Relaxed surfaces of Mg3CdTeSe3 (Cm)

Miller indices refer to the conventional cell with roughly a = 8.6 Å, b = 8.6 Å, c = 7.4 Å, beta = 125.3°. A slab's termination, or an adsorbate's site, needn't be the most stable one. Unless it was free, the lattice is the bulk crystal's, which may come from another functional.

A (010) slab (3 Cd, 9 Mg, 9 Se and 3 Te atoms), relaxed in r2SCAN+rVV10:
24
Lattice="7.4326 0 0 -2.4576 7.0322 0 0 0 27.2292" pbc="T T F"
Se 5.111 4.024 6.866
Mg 3.314 5.139 7.924
Mg 6.119 3.522 9.006
Te 6.14 0.648 9.136
Se 1.22 4.28 9.228
Cd 1.231 6.78 9.969
Mg 2.471 3.437 11.301
Se 4.933 4.194 11.334
Mg 4.77 6.766 11.513
Se 2.122 0.896 11.612
Mg 3.508 0.094 13.615
Se 6.008 0.651 13.615
Cd 6.044 3.321 13.615
Te 1.215 4.371 13.615
Se 2.122 0.896 15.617
Mg 4.77 6.766 15.716
Mg 2.471 3.437 15.928
Se 4.933 4.194 15.895
Cd 1.231 6.78 17.261
Se 1.22 4.28 18.001
Te 6.14 0.648 18.093
Mg 6.119 3.522 18.223
Mg 3.314 5.139 19.305
Se 5.111 4.024 20.363

A (22-3) slab (5 Cd, 15 Mg, 15 Se and 5 Te atoms), relaxed in r2SCAN+rVV10 with the first 8 atoms held:
40
Lattice="6.0951 0 0 0.004 17.2153 0 0 0 23.1473" pbc="T T F"
Se 3.039 5.355 11.51
Mg 1.469 11.923 11.543
Cd 1.609 16.131 11.487
Se 3.107 1.101 11.552
Mg 1.458 7.386 11.56
Te 3.031 9.651 11.605
Se 3.104 13.918 11.554
Mg 1.635 3.197 11.661
Te 3.205 13.968 6.983
Se 3.084 9.624 7.087
Se 3.199 0.977 7.185
Se 3.242 5.489 7.155
Cd 2.13 3.248 7.727
Mg 1.908 7.517 7.733
Mg 1.888 11.724 7.711
Mg 1.812 16.182 7.691
Cd 4.582 9.679 9.248
Mg 4.508 0.93 9.362
Mg 4.513 5.494 9.35
Se 0.028 7.497 9.425
Se 0.025 11.861 9.416
Mg 4.585 13.94 9.384
Se 6.052 16.077 9.404
Te 6.064 3.211 9.452
Se 6.059 11.79 13.632
Mg 4.531 1.182 13.728
Se 0.035 3.21 13.682
Se 0.026 7.511 13.693
Cd 4.513 5.361 13.776
Mg 4.507 13.835 13.752
Te 6.082 16.103 13.772
Mg 4.668 9.633 13.87
Cd 1.967 11.804 15.3
Mg 1.905 7.592 15.381
Mg 2.133 16.096 15.448
Mg 1.82 3.112 15.464
Se 3.198 1.086 15.894
Se 3.204 9.645 15.959
Se 3.254 13.926 15.96
Te 3.167 5.344 16.229

A (11-2) slab (8 Cd, 24 Mg, 24 Se and 8 Te atoms), relaxed in r2SCAN+rVV10 with the first 24 atoms held:
64
Lattice="11.3959 0 0 -3.2578 11.7469 0 0 0 27.8512" pbc="T T F"
Se 4.126 4.254 11.818
Se 2.497 10.127 11.818
Mg 7.321 0.343 12.334
Mg 5.692 6.216 12.334
Se 8.136 5.436 12.609
Se 6.507 11.31 12.609
Mg -0.144 1.616 13.055
Mg -1.772 7.489 13.055
Te 2.408 0.692 13.542
Te 0.779 6.565 13.542
Mg 4.15 2.796 13.926
Mg 2.521 8.669 13.926
Se 6.47 1.742 14.327
Se 4.841 7.615 14.327
Cd 8.175 3.766 14.694
Cd 6.546 9.64 14.694
Se -0.767 2.888 15.186
Se -2.396 8.762 15.186
Mg 0.799 4.85 15.702
Mg -0.83 10.724 15.702
Se 3.242 4.071 15.976
Se 1.613 9.944 15.976
Mg 6.359 0.25 16.423
Mg 4.73 6.124 16.423
Se 3.39 9.575 7.369
Se 4.805 4.694 7.485
Mg 3.833 6.995 7.815
Se 7.506 11.299 8.342
Se 9.298 5.412 8.41
Cd 4.921 11.425 8.383
Cd 6.825 5.874 8.51
Se 3.232 0.946 9.049
Se 1.619 6.734 9.223
Mg 0.788 1.381 9.277
Mg -0.833 7.322 9.36
Mg 4.63 3.032 9.52
Mg 2.884 8.91 9.73
Te 7.236 1.885 9.97
Te 5.643 7.893 10.155
Mg 9.009 4.01 10.531
Mg 7.439 10.02 10.516
Se -0.028 3.097 10.973
Se -1.608 9.058 11.006
Cd 0.102 11.228 11.198
Cd 1.699 5.119 11.335
Te 5.671 11.059 16.93
Te 7.274 5.134 17
Mg 10.787 1.323 17.313
Mg 9.122 7.217 17.326
Se 1.752 0.331 17.807
Se 0.042 6.165 17.767
Cd 3.363 2.58 18.255
Se 4.109 7.57 18.476
Cd 2.34 9.669 18.461
Se 5.642 1.225 18.641
Mg 7.525 2.875 18.576
Mg 6.156 8.991 18.643
Mg -0.07 4.164 19.351
Mg -1.25 10.094 19.424
Se 9.767 2.278 19.453
Se 8.366 8.346 19.483
Mg 1.942 6.674 19.563
Te 2.396 4.07 20.462
Te 0.985 9.134 20.735

A (22-3) slab (8 Cd, 24 Mg, 24 Se and 8 Te atoms), relaxed in r2SCAN+rVV10 with the first 21 atoms held:
64
Lattice="6.0951 0 0 0.004 17.2153 0 0 0 29.5921" pbc="T T F"
Te 3.031 9.651 11.605
Mg 1.635 3.197 11.661
Cd 4.659 5.362 13.635
Mg 4.518 1.154 13.691
Se 0.058 3.148 13.703
Se 0.065 7.547 13.7
Se 6.093 11.801 13.658
Mg 4.512 13.832 13.708
Mg 4.688 9.643 13.809
Te 6.084 16.097 13.753
Se 3.047 1.032 15.807
Mg 1.477 7.6 15.839
Cd 1.617 11.808 15.783
Se 3.119 13.993 15.849
Mg 1.466 3.063 15.857
Te 3.039 5.328 15.901
Se 3.112 9.594 15.851
Mg 1.647 16.089 15.957
Cd 4.667 1.039 17.931
Se 0.006 7.478 17.955
Mg 4.531 14.046 17.987
Te 3.218 13.96 6.968
Se 3.245 5.486 7.135
Se 3.104 9.61 7.093
Se 3.225 0.972 7.177
Cd 2.153 3.239 7.73
Mg 1.913 7.51 7.738
Mg 1.914 11.713 7.714
Mg 1.837 16.178 7.69
Mg 4.546 0.918 9.345
Mg 4.52 5.493 9.326
Cd 4.596 9.67 9.257
Mg 4.628 13.942 9.347
Te 6.079 3.214 9.447
Se 0.043 7.488 9.444
Se 0.043 11.85 9.412
Se 6.096 16.073 9.421
Se 3.137 1.104 11.526
Se 3.064 5.345 11.493
Se 3.139 13.898 11.507
Cd 1.654 16.117 11.529
Mg 1.477 7.374 11.582
Mg 1.46 11.93 11.553
Se 0.106 3.211 18.032
Mg 4.504 9.507 17.988
Se 0.087 16.043 18.032
Mg 4.715 5.308 18.059
Te 0.013 11.766 18.081
Se 3.121 5.332 20.097
Se 3.095 9.633 20.136
Se 3.033 13.913 20.082
Te 3.059 1.002 20.225
Mg 1.527 3.306 20.203
Cd 1.496 7.477 20.214
Mg 1.477 15.955 20.232
Mg 1.647 11.754 20.341
Mg 4.983 9.711 21.813
Cd 5.035 13.929 21.753
Mg 5.207 1.003 21.904
Mg 4.893 5.236 21.891
Se 0.172 3.212 22.354
Se 0.17 11.768 22.421
Se 0.225 16.046 22.437
Te 0.147 7.463 22.662
